Relaxed structures from a DFT study of SiClF2 adsorbed on Si-terminated CoSi2(111)

They can include metastable forms and reference structures, such as a clean host or a free molecule. Learned potentials proposed many of the starting structures, and made any amorphous part.

A slab (ClCo36F2Si73), relaxed in rev-vdW-DF2 with the first 54 atoms held:
112
Lattice="11.3475 0 0 -5.6737 9.8272 0 0 0 27.5" pbc="T T F"
Si 0 2.184 6
Si 3.783 2.184 6
Si 7.565 2.184 6
Si -1.891 5.46 6
Si 1.891 5.46 6
Si 5.674 5.46 6
Si -3.782 8.735 6
Si 0 8.735 6
Si 3.783 8.735 6
Co 1.891 1.092 6.772
Co 5.674 1.092 6.772
Co 9.456 1.092 6.772
Co 0 4.368 6.772
Co 3.783 4.368 6.772
Co 7.565 4.368 6.772
Co -1.891 7.643 6.772
Co 1.891 7.643 6.772
Co 5.674 7.643 6.772
Si 0 0 7.544
Si 3.783 0 7.544
Si 7.565 0 7.544
Si -1.891 3.276 7.544
Si 1.891 3.276 7.544
Si 5.674 3.276 7.544
Si -3.783 6.552 7.544
Si 0 6.552 7.544
Si 3.783 6.552 7.544
Si 1.891 1.092 9.088
Si 5.674 1.092 9.088
Si 9.456 1.092 9.088
Si 0 4.368 9.088
Si 3.783 4.368 9.088
Si 7.565 4.368 9.088
Si -1.891 7.643 9.088
Si 1.891 7.643 9.088
Si 5.674 7.643 9.088
Co 0 0 9.861
Co 3.783 0 9.861
Co 7.565 0 9.861
Co -1.891 3.276 9.861
Co 1.891 3.276 9.861
Co 5.674 3.276 9.861
Co -3.783 6.552 9.861
Co 0 6.552 9.861
Co 3.783 6.552 9.861
Si 0 2.184 10.633
Si 3.783 2.184 10.633
Si 7.565 2.184 10.633
Si -1.891 5.46 10.633
Si 1.891 5.46 10.633
Si 5.674 5.46 10.633
Si -3.782 8.735 10.633
Si 0 8.735 10.633
Si 3.783 8.735 10.633
Si -1.875 3.25 12.197
Si 1.932 3.251 12.197
Si 5.701 3.256 12.191
Si -3.753 6.535 12.188
Si 3.811 6.534 12.188
Si 0.029 6.55 12.196
Si -5.644 9.811 12.188
Si -1.86 9.813 12.191
Si 1.919 9.811 12.191
Co 0.026 2.167 12.933
Co -1.864 5.443 12.929
Co 1.918 5.443 12.93
Co 5.7 5.444 12.927
Co -3.756 8.72 12.927
Co 3.809 8.721 12.927
Co 3.824 2.159 12.958
Co 7.572 2.157 12.956
Co 0.026 8.743 12.958
Si 1.914 1.077 13.71
Si 9.475 1.078 13.71
Si 0.021 4.355 13.704
Si 3.805 4.355 13.706
Si 7.585 4.354 13.705
Si -1.87 7.632 13.704
Si 1.913 7.633 13.704
Si 5.695 7.631 13.698
Si 5.694 1.081 13.794
Si 0.019 2.17 15.25
Si -1.874 5.448 15.245
Si 1.911 5.447 15.246
Si 5.693 5.469 15.233
Si -3.781 8.714 15.234
Si 3.818 8.715 15.232
Si 3.813 2.164 15.277
Si 7.57 2.164 15.276
Si 0.018 8.742 15.28
Co 1.911 1.078 16.011
Co 9.47 1.079 16.01
Co 0.016 4.356 16.006
Co 3.801 4.357 16.005
Co 7.58 4.357 16.003
Co -1.876 7.635 15.999
Co 1.91 7.635 15.999
Co 5.69 7.634 16.004
Co 5.69 1.083 16.261
Si -1.876 3.271 16.687
Si 1.898 3.272 16.692
Si 5.687 3.335 16.67
Si -3.771 6.544 16.699
Si 0.012 6.539 16.679
Si 3.795 6.546 16.7
Si -5.663 9.817 16.704
Si -1.934 9.783 16.685
Si 1.96 9.784 16.684
Si 5.689 1.121 18.547
F 4.427 1.88 19.21
F 6.952 1.887 19.203
Cl 0.026 9.114 19.54

A slab (ClCo36F2Si73), relaxed in rev-vdW-DF2 with the first 54 atoms held:
112
Lattice="11.3475 0 0 -5.6737 9.8272 0 0 0 27.5" pbc="T T F"
Si 0 2.184 6
Si 3.783 2.184 6
Si 7.565 2.184 6
Si -1.891 5.46 6
Si 1.891 5.46 6
Si 5.674 5.46 6
Si -3.782 8.735 6
Si 0 8.735 6
Si 3.783 8.735 6
Co 1.891 1.092 6.772
Co 5.674 1.092 6.772
Co 9.456 1.092 6.772
Co 0 4.368 6.772
Co 3.783 4.368 6.772
Co 7.565 4.368 6.772
Co -1.891 7.643 6.772
Co 1.891 7.643 6.772
Co 5.674 7.643 6.772
Si 0 0 7.544
Si 3.783 0 7.544
Si 7.565 0 7.544
Si -1.891 3.276 7.544
Si 1.891 3.276 7.544
Si 5.674 3.276 7.544
Si -3.783 6.552 7.544
Si 0 6.552 7.544
Si 3.783 6.552 7.544
Si 1.891 1.092 9.088
Si 5.674 1.092 9.088
Si 9.456 1.092 9.088
Si 0 4.368 9.088
Si 3.783 4.368 9.088
Si 7.565 4.368 9.088
Si -1.891 7.643 9.088
Si 1.891 7.643 9.088
Si 5.674 7.643 9.088
Co 0 0 9.861
Co 3.783 0 9.861
Co 7.565 0 9.861
Co -1.891 3.276 9.861
Co 1.891 3.276 9.861
Co 5.674 3.276 9.861
Co -3.783 6.552 9.861
Co 0 6.552 9.861
Co 3.783 6.552 9.861
Si 0 2.184 10.633
Si 3.783 2.184 10.633
Si 7.565 2.184 10.633
Si -1.891 5.46 10.633
Si 1.891 5.46 10.633
Si 5.674 5.46 10.633
Si -3.782 8.735 10.633
Si 0 8.735 10.633
Si 3.783 8.735 10.633
Si -1.86 3.257 12.188
Si 1.923 3.257 12.188
Si 5.707 3.273 12.197
Si -3.752 6.534 12.191
Si 0.032 6.534 12.188
Si 3.816 6.536 12.191
Si -5.644 9.806 12.191
Si -1.873 9.801 12.196
Si 1.936 9.803 12.197
Co 0.029 2.167 12.927
Co 3.813 2.167 12.929
Co 7.595 2.168 12.933
Co -1.863 5.442 12.927
Co 1.921 5.442 12.927
Co 0.03 8.719 12.93
Co 5.703 5.465 12.956
Co -3.774 8.707 12.958
Co 3.828 8.71 12.958
Si 1.914 1.077 13.703
Si 5.698 1.079 13.704
Si 9.483 1.078 13.71
Si 0.024 4.354 13.698
Si 3.807 4.356 13.705
Si 7.589 4.357 13.71
Si -1.869 7.628 13.704
Si 1.917 7.628 13.706
Si 5.696 7.63 13.793
Si 0.023 2.19 15.234
Si 3.806 2.172 15.245
Si -1.852 5.437 15.233
Si 1.897 5.436 15.233
Si 0.025 8.722 15.246
Si 7.591 2.172 15.25
Si 5.698 5.464 15.277
Si -3.776 8.713 15.28
Si 3.819 8.716 15.277
Co 1.911 1.081 15.999
Co 5.696 1.081 16.007
Co 9.482 1.079 16.011
Co 0.02 4.356 16.004
Co 3.804 4.358 16.003
Co 7.587 4.36 16.01
Co -1.87 7.629 15.999
Co 1.914 7.63 16.004
Co 5.694 7.632 16.262
Si 0.021 0.056 16.684
Si -1.872 3.269 16.705
Si 1.908 3.267 16.699
Si 5.689 3.262 16.688
Si -3.707 6.512 16.685
Si 0.016 6.541 16.7
Si 3.742 6.508 16.67
Si -1.87 9.821 16.68
Si 1.902 9.821 16.692
Si 5.654 7.616 18.55
F 5.629 6.139 19.206
F 4.362 8.327 19.208
Cl -4.107 8.535 19.545

A slab (ClCo36F2Si73), relaxed in rev-vdW-DF2 with the first 54 atoms held:
112
Lattice="11.3475 0 0 -5.6737 9.8272 0 0 0 27.5" pbc="T T F"
Si 0 2.184 6
Si 3.783 2.184 6
Si 7.565 2.184 6
Si -1.891 5.46 6
Si 1.891 5.46 6
Si 5.674 5.46 6
Si -3.782 8.735 6
Si 0 8.735 6
Si 3.783 8.735 6
Co 1.891 1.092 6.772
Co 5.674 1.092 6.772
Co 9.456 1.092 6.772
Co 0 4.368 6.772
Co 3.783 4.368 6.772
Co 7.565 4.368 6.772
Co -1.891 7.643 6.772
Co 1.891 7.643 6.772
Co 5.674 7.643 6.772
Si 0 0 7.544
Si 3.783 0 7.544
Si 7.565 0 7.544
Si -1.891 3.276 7.544
Si 1.891 3.276 7.544
Si 5.674 3.276 7.544
Si -3.783 6.552 7.544
Si 0 6.552 7.544
Si 3.783 6.552 7.544
Si 1.891 1.092 9.088
Si 5.674 1.092 9.088
Si 9.456 1.092 9.088
Si 0 4.368 9.088
Si 3.783 4.368 9.088
Si 7.565 4.368 9.088
Si -1.891 7.643 9.088
Si 1.891 7.643 9.088
Si 5.674 7.643 9.088
Co 0 0 9.861
Co 3.783 0 9.861
Co 7.565 0 9.861
Co -1.891 3.276 9.861
Co 1.891 3.276 9.861
Co 5.674 3.276 9.861
Co -3.783 6.552 9.861
Co 0 6.552 9.861
Co 3.783 6.552 9.861
Si 0 2.184 10.633
Si 3.783 2.184 10.633
Si 7.565 2.184 10.633
Si -1.891 5.46 10.633
Si 1.891 5.46 10.633
Si 5.674 5.46 10.633
Si -3.782 8.735 10.633
Si 0 8.735 10.633
Si 3.783 8.735 10.633
Si -1.872 3.249 12.197
Si 1.935 3.25 12.197
Si 5.704 3.255 12.191
Si -3.75 6.534 12.188
Si 0.032 6.55 12.197
Si 3.814 6.534 12.188
Si -5.641 9.811 12.188
Si -1.857 9.812 12.191
Si 1.922 9.81 12.191
Co 0.03 2.167 12.933
Co -1.861 5.443 12.929
Co 1.921 5.443 12.93
Co 5.704 5.444 12.927
Co -3.753 8.72 12.927
Co 3.813 8.72 12.927
Co 3.828 2.158 12.958
Co 7.575 2.157 12.956
Co 0.029 8.742 12.958
Si 1.917 1.077 13.711
Si 9.478 1.077 13.71
Si 0.024 4.354 13.705
Si 3.809 4.354 13.707
Si 7.588 4.353 13.705
Si -1.867 7.632 13.704
Si 1.916 7.633 13.705
Si 5.698 7.631 13.699
Si 5.697 1.08 13.794
Si -1.869 5.447 15.245
Si 1.915 5.447 15.246
Si 5.697 5.468 15.234
Si -3.776 8.714 15.234
Si 3.822 8.714 15.233
Si 0.024 2.169 15.25
Si 3.818 2.163 15.277
Si 7.574 2.163 15.276
Si 0.023 8.742 15.28
Co 1.915 1.078 16.012
Co 9.475 1.078 16.011
Co 0.021 4.356 16.007
Co 3.806 4.356 16.005
Co 7.584 4.356 16.003
Co -1.871 7.634 16
Co 1.914 7.634 16
Co 5.694 7.633 16.005
Co 5.695 1.082 16.262
Si -1.871 3.27 16.688
Si 1.902 3.271 16.693
Si 5.692 3.334 16.671
Si -3.766 6.543 16.7
Si 0.016 6.537 16.68
Si 3.8 6.545 16.701
Si -5.658 9.816 16.705
Si -1.929 9.783 16.685
Si 1.964 9.783 16.685
Si 5.691 1.125 18.549
F 4.438 1.906 19.204
F 6.967 1.869 19.205
Cl -0.013 9.121 19.548

A slab (ClCo36F2Si73), relaxed in rev-vdW-DF2 with the first 54 atoms held:
112
Lattice="11.3475 0 0 -5.6737 9.8272 0 0 0 27.5" pbc="T T F"
Si 0 2.184 6
Si 3.783 2.184 6
Si 7.565 2.184 6
Si -1.891 5.46 6
Si 1.891 5.46 6
Si 5.674 5.46 6
Si -3.782 8.735 6
Si 0 8.735 6
Si 3.783 8.735 6
Co 1.891 1.092 6.772
Co 5.674 1.092 6.772
Co 9.456 1.092 6.772
Co 0 4.368 6.772
Co 3.783 4.368 6.772
Co 7.565 4.368 6.772
Co -1.891 7.643 6.772
Co 1.891 7.643 6.772
Co 5.674 7.643 6.772
Si 0 0 7.544
Si 3.783 0 7.544
Si 7.565 0 7.544
Si -1.891 3.276 7.544
Si 1.891 3.276 7.544
Si 5.674 3.276 7.544
Si -3.783 6.552 7.544
Si 0 6.552 7.544
Si 3.783 6.552 7.544
Si 1.891 1.092 9.088
Si 5.674 1.092 9.088
Si 9.456 1.092 9.088
Si 0 4.368 9.088
Si 3.783 4.368 9.088
Si 7.565 4.368 9.088
Si -1.891 7.643 9.088
Si 1.891 7.643 9.088
Si 5.674 7.643 9.088
Co 0 0 9.861
Co 3.783 0 9.861
Co 7.565 0 9.861
Co -1.891 3.276 9.861
Co 1.891 3.276 9.861
Co 5.674 3.276 9.861
Co -3.783 6.552 9.861
Co 0 6.552 9.861
Co 3.783 6.552 9.861
Si 0 2.184 10.633
Si 3.783 2.184 10.633
Si 7.565 2.184 10.633
Si -1.891 5.46 10.633
Si 1.891 5.46 10.633
Si 5.674 5.46 10.633
Si -3.782 8.735 10.633
Si 0 8.735 10.633
Si 3.783 8.735 10.633
Si -1.859 3.258 12.193
Si 1.923 3.258 12.194
Si 5.706 3.257 12.19
Si -3.748 6.531 12.193
Si 0.031 6.534 12.177
Si 3.814 6.532 12.194
Si -5.64 9.808 12.188
Si -1.856 9.808 12.193
Si 1.923 9.808 12.193
Co 0.029 2.16 12.928
Co 3.813 2.167 12.943
Co 7.592 2.168 12.944
Co 5.703 5.441 12.943
Co -3.757 8.721 12.928
Co 3.818 8.722 12.929
Co -1.862 5.441 12.951
Co 1.92 5.443 12.951
Co 0.03 8.719 12.951
Si 1.916 1.077 13.709
Si 5.697 1.08 13.713
Si 9.48 1.078 13.71
Si 0.024 4.347 13.692
Si 3.808 4.353 13.709
Si 7.587 4.353 13.713
Si -1.872 7.632 13.693
Si 1.921 7.633 13.692
Si 5.699 7.629 13.709
Si 0.024 2.157 15.24
Si -3.769 8.727 15.242
Si 3.818 8.728 15.24
Si 3.805 2.168 15.261
Si 7.592 2.168 15.262
Si -1.867 5.446 15.275
Si 1.915 5.446 15.277
Si 5.699 5.448 15.261
Si 0.024 8.72 15.275
Co 1.908 1.076 16.014
Co 5.696 1.079 16.019
Co 9.484 1.076 16.016
Co 0.021 4.333 15.976
Co 3.805 4.355 16.014
Co 7.588 4.355 16.02
Co -1.888 7.641 15.976
Co 1.932 7.643 15.975
Co 5.696 7.637 16.014
Si -1.87 3.258 16.677
Si 1.905 3.259 16.674
Si 5.69 3.266 16.688
Si -3.771 6.548 16.677
Si 0.022 6.539 16.666
Si 3.804 6.548 16.674
Si -5.657 9.818 16.707
Si -1.882 9.819 16.677
Si 1.917 9.818 16.676
Si -0.029 6.582 18.992
F -0.066 8.083 19.546
F -1.342 5.866 19.562
Cl 1.585 5.657 19.862
